Relaxed surfaces of SrBi2O4 (C2/m)

Miller indices refer to the conventional cell with roughly a = 19.6 Å, b = 4.3 Å, c = 6.2 Å, beta = 95.6°. A slab's termination, or an adsorbate's site, needn't be the most stable one. Unless it was free, the lattice is the bulk crystal's, which may come from another functional.

A (100) slab (8 Bi, 16 O and 4 Sr atoms), relaxed in r2SCAN+rVV10:
28
Lattice="4.2909 0 0 0 5.9139 0 0 0 31.569" pbc="T T F"
Bi 0 0.915 7.565
O 2.145 0.302 7.937
O 0 4.749 8.018
Bi 2.145 4.042 8.139
O 0 1.768 9.412
O 2.145 4.177 10.144
Sr 2.145 0.702 10.634
Sr 0 3.48 11.282
O 0 0.003 11.785
O 2.145 2.422 12.486
Bi 0 0.145 13.792
O 2.145 5.352 13.946
O 0 3.888 14.005
Bi 2.145 3.252 14.35
Bi 2.145 0.422 17.219
O 2.145 4.236 17.623
O 0 5.699 17.564
Bi 0 3.529 17.777
O 2.145 1.252 19.083
O 0 3.671 19.784
Sr 0 0.193 20.287
Sr 2.145 2.972 20.935
O 2.145 5.41 21.425
O 0 1.906 22.157
Bi 2.145 5.545 23.43
O 2.145 3.372 23.632
O 0 4.838 23.551
Bi 0 2.759 24.004

A (100) slab (12 Bi, 24 O and 6 Sr atoms), relaxed in r2SCAN+rVV10 with the first 14 atoms held:
42
Lattice="4.2909 0 0 0 5.9139 0 0 0 41.0482" pbc="T T F"
Bi 2.145 0.442 17.179
O 2.145 4.258 17.508
O 0 5.716 17.472
Bi 0 3.574 17.665
O 2.145 1.185 19.058
O 0 3.681 19.658
Sr 0 0.162 20.234
Sr 2.145 2.952 20.814
O 2.145 5.347 21.39
O 0 1.929 21.99
Bi 2.145 5.454 23.383
O 0 4.77 23.54
O 2.145 3.312 23.576
Bi 0 2.672 23.869
Bi 0 0.943 7.484
O 2.145 0.331 7.857
O 0 4.775 7.927
Bi 2.145 4.07 8.056
O 0 1.794 9.332
O 2.145 4.206 10.061
Sr 2.145 0.73 10.554
Sr 0 3.508 11.203
O 0 0.029 11.71
O 2.145 2.455 12.401
Bi 0 0.171 13.718
O 0 3.913 13.928
O 2.145 5.378 13.878
Bi 2.145 3.275 14.27
Bi 0 5.752 26.778
O 2.145 5.115 27.121
O 0 3.65 27.17
Bi 2.145 2.943 27.33
O 0 0.659 28.647
O 2.145 3.085 29.338
Sr 2.145 5.52 29.845
Sr 0 2.384 30.495
O 0 4.822 30.987
O 2.145 1.32 31.716
Bi 0 4.958 32.992
O 2.145 4.252 33.122
O 0 2.783 33.191
Bi 2.145 2.17 33.565
